Relaxed structures: amorphous Al52Hf33Zr15 oxynitride with 25% N

A learned potential made each cell by melting and quenching, and DFT then relaxed it at 0 K.

A cell of the glass, with its volume free (Al21Hf13N15O47Zr6), relaxed in r2SCAN+rVV10:
102
Lattice="10.7447 0 0 0 10.7447 0 0 0 10.7447" pbc="T T T"
Hf 4.747 2.496 0.096
N 5.109 10.03 0.178
Al 9.113 1.27 0.435
O 0.179 1.22 0.461
O 1.264 3.515 0.506
Al 10.259 4 0.536
N 3.076 1.612 0.701
N 10.005 9.312 0.657
Al 0.77 10.281 0.742
O 5.965 7.071 0.788
Hf 10.368 7.21 0.811
Al 6.374 8.798 0.801
Al 6.24 5.385 1.128
O 4.848 4.249 1.162
O 3.331 8.674 1.177
O 2.565 5.647 1.567
O 5.596 1.546 1.675
O 10.209 5.253 1.755
Hf 3.832 10.664 1.89
O 8.681 0.883 2.13
O 7.234 9.593 2.083
Hf 1.63 2.016 2.223
O 8.819 7.498 2.167
Al 8.958 9.342 2.193
Al 2.886 7.381 2.257
N 1.621 10.598 2.335
Al 3.792 4.69 2.544
N 0.961 7.437 2.54
O 6.999 5.115 2.685
Hf 6.819 0.719 3.031
O 10.658 2.593 3.046
O 4.22 6.321 3.122
O 2.341 3.843 3.303
Hf 0.745 5.427 3.349
O 3.237 1.451 3.439
O 5.178 10.296 3.384
O 9.895 9.811 3.618
Hf 1.095 9.112 3.719
Hf 8.218 6.43 3.853
O 7.312 2.487 4.022
O 4.741 3.893 4.016
N 3.083 8.48 4
Al 6.529 4.044 4.081
Zr 9.664 1.203 4.197
Al 3.367 2.833 4.486
N 9.995 5.848 4.556
O 7.581 8.033 4.784
N 7.94 0.196 4.971
Hf 3.659 6.691 5.011
O 1.745 6.105 5.116
Zr 4.342 9.655 5.142
N 7.433 4.962 5.4
O 0.389 0.579 5.53
O 0.418 8.514 5.655
O 9.929 2.717 5.79
O 5.144 0.98 5.939
Al 0.06 6.752 5.941
N 2.57 2.734 6.11
N 4.819 7.983 6.077
Al 8.434 3.558 6.22
Hf 8.418 9.212 6.152
O 2.763 10.345 6.199
Al 6.892 0.954 6.275
Al 0.775 2.177 6.523
O 9.135 7.256 6.702
O 4.052 5.536 6.805
Al 7.946 5.978 6.905
O 7.414 2.395 7.134
Hf 0.89 9.904 7.079
Zr 3.62 1.134 7.273
O 7.012 10.184 7.307
Al 4.969 6.91 7.494
O 0.672 6.096 7.565
Hf 2.801 4.212 7.708
N 8.795 4.561 7.796
O 1.375 1.003 7.898
O 6.631 6.509 7.916
O 9.753 9.711 7.854
O 0.817 3.413 8.059
O 1.882 8.543 8.203
Al 10.479 4.786 8.351
O 4.404 10.399 8.489
N 3.531 2.589 8.868
Al 0.821 7.327 8.879
O 4.678 7.447 9.149
Zr 7.628 3.442 9.177
Hf 6.401 10.51 9.312
O 2.848 5.159 9.383
O 9.95 7.634 9.501
O 6.24 1.901 9.583
Al 9.086 9.244 9.636
Al 6.43 6.973 9.671
Zr 1.759 1.838 9.813
O 8.388 0.252 9.929
N 7.3 8.631 9.878
Zr 3.466 9 9.853
O 0.011 5.238 10.05
O 1.911 10.389 10.135
O 6.807 5.114 10.183
O 1.55 7.171 10.495
N 8.913 3.013 10.624
Al 1.848 5.335 10.737

A cell of the glass, with its volume free (Al19Hf13N15O44Zr6), relaxed in r2SCAN+rVV10:
97
Lattice="10.5311 0 0 0 10.5311 0 0 0 10.5311" pbc="T T T"
Hf 1.713 6.597 0.016
Hf 8.774 6.269 0.143
Hf 9.975 9.839 0.147
Zr 3.753 3.944 0.162
O 1.885 3.311 0.279
Al 5.404 6.429 0.322
N 8.312 8.269 0.355
N 7.074 2.454 0.533
Al 5.836 1.209 0.675
O 9.429 4.131 0.69
O 1.882 0.386 0.803
N 0.649 8.36 0.906
O 6.933 5.635 0.962
Al 2.317 9.136 0.977
O 3.702 5.899 1.125
O 3.995 9.778 1.196
O 9.291 0.675 1.508
Al 3.46 1.001 1.49
Al 6.872 3.913 1.579
O 5.655 7.702 1.661
O 1.171 5.874 1.849
O 5.108 3.775 1.872
N 9.213 6.376 2.264
O 5.13 1.103 2.354
Hf 7.538 7.557 2.545
O 2.732 8.116 2.498
Hf 10.078 4.507 2.624
O 2.915 2.098 2.829
Hf 0.181 7.799 2.788
O 7.959 3.856 2.974
Hf 4.609 8.857 2.972
O 8.933 8.924 3.058
Al 4.585 2.725 3.209
Hf 2.842 5.956 3.196
Hf 9.676 0.446 3.401
O 0.037 2.264 3.436
O 0.777 9.745 3.615
O 1.413 4.419 3.791
Al 1.666 2.674 3.915
O 6.455 8.863 3.898
O 7.826 0.969 4.122
O 3.898 4.352 4.078
O 4.369 7.061 4.152
O 7.019 6.1 4.264
N 1.361 7.017 4.392
Al 7.896 4.57 4.59
O 9.612 4.927 4.623
O 3.847 9.789 4.727
O 5.197 2.403 4.824
Al 7.473 9.895 4.871
Zr 1.992 8.89 5.132
Al 6.78 1.86 5.303
Al 5.628 6.474 5.262
O 2.103 2.405 5.614
O 9.014 9.64 5.574
Hf 0.723 5.539 5.7
N 7.584 3.379 5.999
Zr 3.936 3.722 6.036
O 6.42 0.23 6.059
O 6.048 7.776 6.448
O 2.574 5.157 6.547
Hf 4.885 9.433 6.487
N 1.105 10.09 6.51
N 5.257 5.3 6.702
Al 1.272 1.392 6.823
O 10.419 6.936 6.821
O 9.994 1.538 6.922
N 3.148 8.148 6.889
Al 9.104 3.047 7.011
O 10.252 4.354 7.226
Hf 9.542 10.018 7.441
O 4.87 2.72 7.684
Zr 3.819 6.458 7.933
Al 9.707 5.872 7.997
Al 6.886 7.303 8.02
O 7.871 8.754 8.032
Zr 6.533 4.155 8.091
Hf 2.225 9.539 8.231
N 4.369 10.186 8.291
N 2.243 1.327 8.372
O 8.216 3.013 8.538
N 7.909 5.837 8.494
Al 4.065 1.435 8.641
O 0.254 9.253 8.867
O 2.729 5.417 9.248
O 8.516 0.173 9.313
N 5.507 7.53 9.286
O 5.271 4.862 9.599
O 10.496 6.187 9.568
Al 7.424 9.344 9.675
O 0.01 1.271 9.891
N 2.859 8.277 9.878
Al 4.641 9.113 9.877
Al 1.646 1.732 10.074
Zr 8.9 2.341 10.346
O 6.071 10.152 10.414
N 4.191 1.837 10.463

A cell of the glass, with its volume free (Al21Hf13N15O45Zr5), relaxed in r2SCAN+rVV10:
99
Lattice="10.5772 0 0 0 10.5772 0 0 0 10.5772" pbc="T T T"
Al 6.957 2.713 0.074
O 3.204 1.649 0.21
Hf 6.774 6.354 0.295
Al 0.422 3.794 0.402
O 8.619 6.824 0.382
Al 10.469 0.776 0.607
O 8.917 10.474 0.727
Hf 3.496 3.693 0.803
N 0.928 7.719 0.892
O 6.816 4.34 0.957
N 3.798 9.435 0.997
O 2.856 5.649 1.127
Hf 4.716 0.648 1.402
O 9.768 4.565 1.377
O 7.78 2.062 1.613
O 1.572 3.358 1.696
O 5.625 7.059 1.701
Hf 1.951 9.353 1.868
Hf 9.785 6.736 1.974
Al 7.854 0.334 2.074
O 4.605 2.658 2.143
O 6.344 10.084 2.135
O 0.669 0.845 2.179
Hf 8.246 3.839 2.524
Al 2.52 6.216 2.744
O 9.094 8.349 2.856
Zr 5.176 8.433 3.02
Al 0.935 2.394 3.117
N 3.15 7.924 3.149
O 8.25 5.779 3.167
O 0.785 6.248 3.295
O 4.038 10.558 3.265
O 8.628 0.303 3.605
N 3.284 4.963 3.761
O 1.037 9.31 3.81
N 9.804 3.072 3.979
Hf 3.916 3.089 4.086
O 6.779 3.76 4.073
N 2.172 2.147 4.448
Hf 9.702 9.314 4.435
Al 7.088 5.529 4.495
Al 9.127 1.548 4.699
N 5.757 6.741 4.7
Al 2.447 8.693 4.662
Al 4.551 0.043 4.955
Al 0.775 6.494 5.021
O 5.176 1.629 5.131
O 5.69 9.288 5.056
Zr 3.948 5.885 5.442
O 10.429 0.612 5.451
O 10.024 7.548 5.502
Al 6.329 2.874 5.663
Al 9.722 4.02 5.655
O 7.763 1.702 5.789
N 4.652 4.011 5.836
O 8.172 4.934 5.83
N 2.189 7.299 5.84
N 3.049 9.993 5.82
O 0.55 5.027 5.928
Hf 1.695 1.03 6.069
Al 5.985 7.903 6.154
O 8.549 9.497 6.173
Al 7.851 0.358 6.959
O 7.322 7.22 7.07
O 4.623 7.352 7.235
O 9.594 3.354 7.305
Hf 9.11 7.817 7.316
O 6.37 3.293 7.432
Zr 2.791 8.591 7.521
O 1.915 2.516 7.563
O 3.062 5.298 7.573
Hf 4.012 3.349 7.695
O 6.441 10.213 7.763
Zr 7.746 4.726 7.901
Hf 0.995 5.574 7.912
O 1.51 10.311 7.863
O 9.538 5.951 8.047
O 3.991 1.407 8.072
N 8.721 0.722 8.488
Al 5.202 0.398 8.737
Al 9.421 2.328 8.74
Al 4.489 5.933 8.661
N 1.293 7.476 8.673
O 4.036 9.62 8.899
O 6.288 5.758 8.977
O 9.317 8.707 9.128
Zr 2.046 1.153 9.184
O 8.158 3.391 9.489
N 4.272 4.158 9.564
Hf 7.737 10.028 9.677
O 3.721 7.086 9.759
O 1.179 4.981 9.856
Al 0.344 8.564 9.868
N 0.208 2.205 10.034
O 6.351 8.402 10.047
Al 4.596 8.559 10.22
N 6.116 1.012 10.275
Al 2.057 6.586 10.419
O 1.014 10.147 10.471

A cell of the glass, with its volume free (Al20Hf13N16O46Zr7), relaxed in r2SCAN+rVV10:
102
Lattice="10.6492 0 0 0 10.6492 0 0 0 10.6492" pbc="T T T"
O 9.641 0.608 0.136
O 3.88 1.95 0.144
O 9.436 3.248 0.087
N 9.102 8.466 0.275
O 1.414 3.286 0.365
Al 6.337 6.001 0.368
Al 8.252 10.089 0.428
Hf 3.406 3.973 0.465
N 3.66 8.691 0.47
Hf 3.153 0.088 0.636
O 10.048 5.699 0.8
O 6.044 7.759 0.94
O 5.27 4.75 1.018
Al 8.641 4.596 1.054
Hf 10.629 2.143 1.481
O 1.159 7.801 1.621
O 1.562 0.662 1.81
Hf 9.805 7.461 1.82
O 7.557 5.75 1.885
O 7.3 10.346 1.938
O 4.674 10.45 2.048
O 6.758 2.46 2.248
Hf 4.57 8.329 2.266
O 3.795 3.424 2.382
Al 5.545 3.74 2.426
O 9.221 3.617 2.493
Al 5.982 0.834 2.694
O 3.348 6.665 2.768
N 9.598 0.942 2.964
N 0.971 2.917 3.246
O 8.263 7.827 3.157
Al 1.792 7.476 3.337
Al 8.266 2.222 3.355
Al 7.062 6.483 3.425
O 0.171 6.192 3.503
N 10.46 8.908 3.627
O 2.762 9.069 3.554
Zr 0.722 0.103 3.715
Zr 8.455 9.888 3.657
O 5.909 4.796 3.789
O 5.596 7.377 3.846
O 4.848 1.648 3.923
Zr 2.871 2.554 3.952
O 7.178 0.888 4.203
Hf 10.413 4.191 4.223
Hf 4.108 5.906 4.572
O 8.533 3.23 4.824
O 2.403 0.717 4.854
O 7.997 5.979 4.882
Zr 9.632 7.335 4.976
Al 3.334 9.851 5.048
N 3.171 4.134 5.129
O 2.441 7.002 5.119
O 5.092 10.007 5.212
Al 5.796 1.136 5.408
Hf 6.93 4.284 5.572
N 8.164 9.01 5.62
O 10.209 0.4 5.657
O 0.411 3.119 5.961
O 5.764 2.783 6.109
N 10.553 5.767 6.126
Al 6.444 9.359 6.293
N 5.259 5.493 6.394
O 0.086 8.372 6.398
O 2.634 9.36 6.608
Al 9.583 9.689 6.602
Al 10.392 1.737 6.834
O 6.578 0.39 6.88
Zr 3.995 3.826 6.964
Al 0.858 4.441 7.041
Zr 1.728 7.301 7.01
O 7.805 4.661 7.384
Al 9.344 5.625 7.511
N 2.392 5.225 7.642
O 3.796 1.783 7.655
N 5.873 8.435 7.707
Zr 6.43 6.543 7.824
Hf 2.6 0.12 8.06
N 0.95 1.194 8.097
N 8.924 1.569 8.09
O 8.531 7.031 8.167
Al 7.279 0.742 8.426
N 10.225 4.312 8.421
O 9.621 9.646 8.385
O 3.051 7.643 8.592
Hf 8.355 3.361 9.013
Al 3.583 5.905 9.003
Al 10.228 0.547 9.115
O 6.482 2.188 9.122
O 0.419 7.157 9.064
Al 4.716 1.977 9.221
O 4.205 3.907 9.161
Al 9.519 8.072 9.208
O 4.316 10.643 9.385
N 5.334 6.508 9.476
Hf 5.326 8.736 9.697
O 7.042 10.156 9.74
O 1.751 9.956 9.839
Hf 0.608 4.897 10.096
O 7.593 4.916 10.217
Hf 1.949 7.885 10.414
N 2.477 5.75 10.508

A cell of the glass, with its volume free (Al21Hf13N15O47Zr6), relaxed in r2SCAN+rVV10:
102
Lattice="10.6382 0 0 0 10.6382 0 0 0 10.6382" pbc="T T T"
Hf 9.705 7.547 0.031
Hf 2.668 10.421 0
O 8.543 9.385 0.296
Hf 9.808 3.605 0.462
O 0.621 10.357 0.488
O 5.4 3.196 0.587
O 6.625 0.984 0.739
O 9.396 1.56 0.78
O 4.235 6.353 0.88
Al 2.608 7.053 0.936
O 2.957 3.899 0.99
O 3.011 8.767 1.16
Al 4.612 4.626 1.339
O 9.835 5.668 1.293
N 5.816 8.898 1.291
N 3.724 0.709 1.46
Al 5.186 1.734 1.553
Al 5.609 7.104 1.892
O 10.422 8.164 1.924
O 8.307 3.559 1.961
O 0.61 3.457 2.082
O 6.131 5.36 2.055
Al 10.402 9.952 2.069
Zr 7.979 1.571 2.446
Hf 8.119 5.51 2.521
N 1.939 6.223 2.498
Al 0.154 6.524 2.538
Al 7.243 9.138 2.48
Al 2.194 4.319 2.588
Zr 4.178 9.748 2.614
O 7.386 7.399 2.69
N 8.706 10.182 2.993
O 0.739 0.436 3.12
O 3.994 4.374 3.104
O 5.99 1.728 3.176
N 4.716 7.207 3.731
O 2.558 8.907 3.704
Zr 0.245 2.334 3.761
Al 2.855 7.184 3.768
O 6.038 9.709 3.818
N 9.792 6.159 4.045
O 3.572 0.488 4.246
N 8.902 2.224 4.276
O 1.749 3.72 4.271
O 7.39 4.767 4.272
Hf 5.223 5.15 4.504
Al 8.985 9.573 4.768
Hf 1.723 10.372 4.836
O 0.076 8.997 4.871
Hf 5.036 1.457 5.212
Al 7.482 3.128 5.185
O 5.699 3.335 5.218
Al 0.225 7.236 5.154
Hf 5.793 8.27 5.218
O 1.957 6.913 5.286
O 7.924 8.189 5.331
N 0.615 1.412 5.665
Al 2.523 3.832 5.827
Zr 8.441 5.817 5.786
O 6.318 6.369 5.899
O 7.112 1.593 6.149
O 3.377 2.292 6.248
N 3.849 5.03 6.196
O 8.589 3.867 6.422
O 5.411 10.454 6.44
Zr 9.373 1.666 6.541
N 8.779 10.292 6.491
O 9.982 6.992 6.614
Al 3.062 6.612 6.674
N 4.393 7.87 6.82
O 2.481 10.466 6.785
O 1.216 3.743 7.085
Al 7.059 0.097 7.249
Hf 1.76 1.687 7.469
Hf 8.76 8.415 7.496
O 7.843 6.422 7.755
Al 6.048 7.01 7.755
Hf 4.042 9.597 7.789
O 1.816 6.513 7.921
Al 4.513 4.417 7.974
N 6.733 8.802 8.175
O 10.528 1.305 8.273
O 5.476 2.973 8.266
Al 1.092 4.907 8.545
O 5.337 5.768 8.661
N 7.656 0.702 8.94
O 2.975 4.255 8.858
Al 1.209 7.872 8.884
N 10.183 8.761 8.933
O 2.47 9.079 8.99
O 10.159 5.768 9.114
Al 8.392 5.476 9.166
O 2.477 1.527 9.445
O 4.669 10.319 9.562
Hf 6.716 2.507 9.678
N 8.255 3.768 9.721
Zr 9.627 0.188 9.776
O 0.78 3.634 9.869
Al 2.47 3.186 10.139
Hf 6.552 9.753 10.16
O 7.965 6.684 10.41
O 1.245 7.116 10.481

A cell of the glass, with its volume free (Al21Hf13N15O45Zr5), relaxed in r2SCAN+rVV10:
99
Lattice="10.5419 0 0 0 10.5419 0 0 0 10.5419" pbc="T T T"
Al 4.149 6.763 0.112
N 9.189 0.536 0.422
Hf 6.853 5.27 0.394
Al 9.59 6.485 0.404
O 0.475 5.392 0.615
O 3.95 9.254 0.762
O 3.885 1.599 0.928
O 1.175 9.652 0.95
N 6.838 9.384 0.987
Al 10.017 9.444 0.987
O 2.729 6.838 1.069
O 1.195 1.965 1.343
N 5.567 6.672 1.28
Hf 9.688 2.469 1.433
O 8.005 3.684 1.507
O 5.43 3.957 1.47
O 6.583 1.404 1.674
N 8.294 6.266 1.657
Al 7.951 0.208 1.758
Al 1.509 5.926 1.886
Hf 5.137 10.512 1.892
Hf 2.351 8.752 2.17
Al 2.618 1.497 2.278
O 0.587 7.321 2.382
Hf 7.317 8.044 2.411
Al 6.572 2.999 2.524
N 9.126 9.236 2.726
O 8.896 1.321 2.889
Al 4.86 6.426 2.925
O 10.118 3.923 2.963
Al 8.638 4.956 2.952
N 3.311 10.492 2.99
O 3.073 2.819 3.388
O 1.889 5.171 3.398
O 3.471 7.353 3.511
N 6.226 9.769 3.602
O 1.012 1.405 3.931
O 7.288 4.18 3.876
O 6.156 7.2 3.92
O 5.854 2.136 4.031
O 1.168 9.233 3.97
O 4.761 5.124 4.185
Zr 10.174 7.625 4.153
Hf 9.949 0.154 4.277
Hf 1.146 3.425 4.25
O 8.686 6.245 4.337
Al 6.733 0.685 4.62
Hf 4.254 3.165 4.928
Hf 2.626 10.374 4.957
Zr 2.847 6.106 5.06
Al 5.629 8.785 5.145
Hf 6.655 5.594 5.28
N 8.402 1.062 5.389
O 0.976 6.803 5.519
O 9.515 9.012 5.511
O 3.928 9.059 5.656
O 3.815 1.361 5.802
O 10.459 3.573 5.778
N 2.563 4.076 5.763
O 6.261 10.295 6.175
O 1.123 0.187 6.286
Zr 8.745 2.974 6.292
O 6.091 7.414 6.319
N 5.077 4.759 6.801
N 7.693 4.677 6.948
Al 7.755 0.539 7.091
O 6.524 2.021 7.098
O 2.963 6.473 7.141
Al 0.958 6.818 7.334
Al 9.679 8.727 7.25
O 9.552 6.979 7.403
Hf 4.866 0.765 7.496
Al 6.201 3.636 7.814
Zr 2.956 4.378 7.824
O 0.871 8.556 7.834
Hf 5.123 6.62 7.892
Al 1.519 10.201 7.895
O 8.875 1.905 7.957
O 1.029 5.28 8.199
Al 8.346 5.934 8.151
N 8.659 9.889 8.199
O 4.418 2.629 8.338
O 3.179 10.387 8.419
N 5.777 10.109 8.926
O 0.748 0.705 9.07
N 6.898 6.769 9.092
Al 9.498 0.811 9.184
O 4.092 7.783 9.205
O 4.246 5.305 9.548
O 6.363 3.744 9.572
Al 0.415 4.478 9.638
O 9.175 5.331 9.596
Zr 7.326 8.876 9.578
Al 4.18 9.478 9.573
N 2.303 3.479 9.68
O 10.253 2.882 10.019
Al 1.336 2.018 10.108
Hf 4.387 3.227 10.347
O 9.421 8.16 10.453
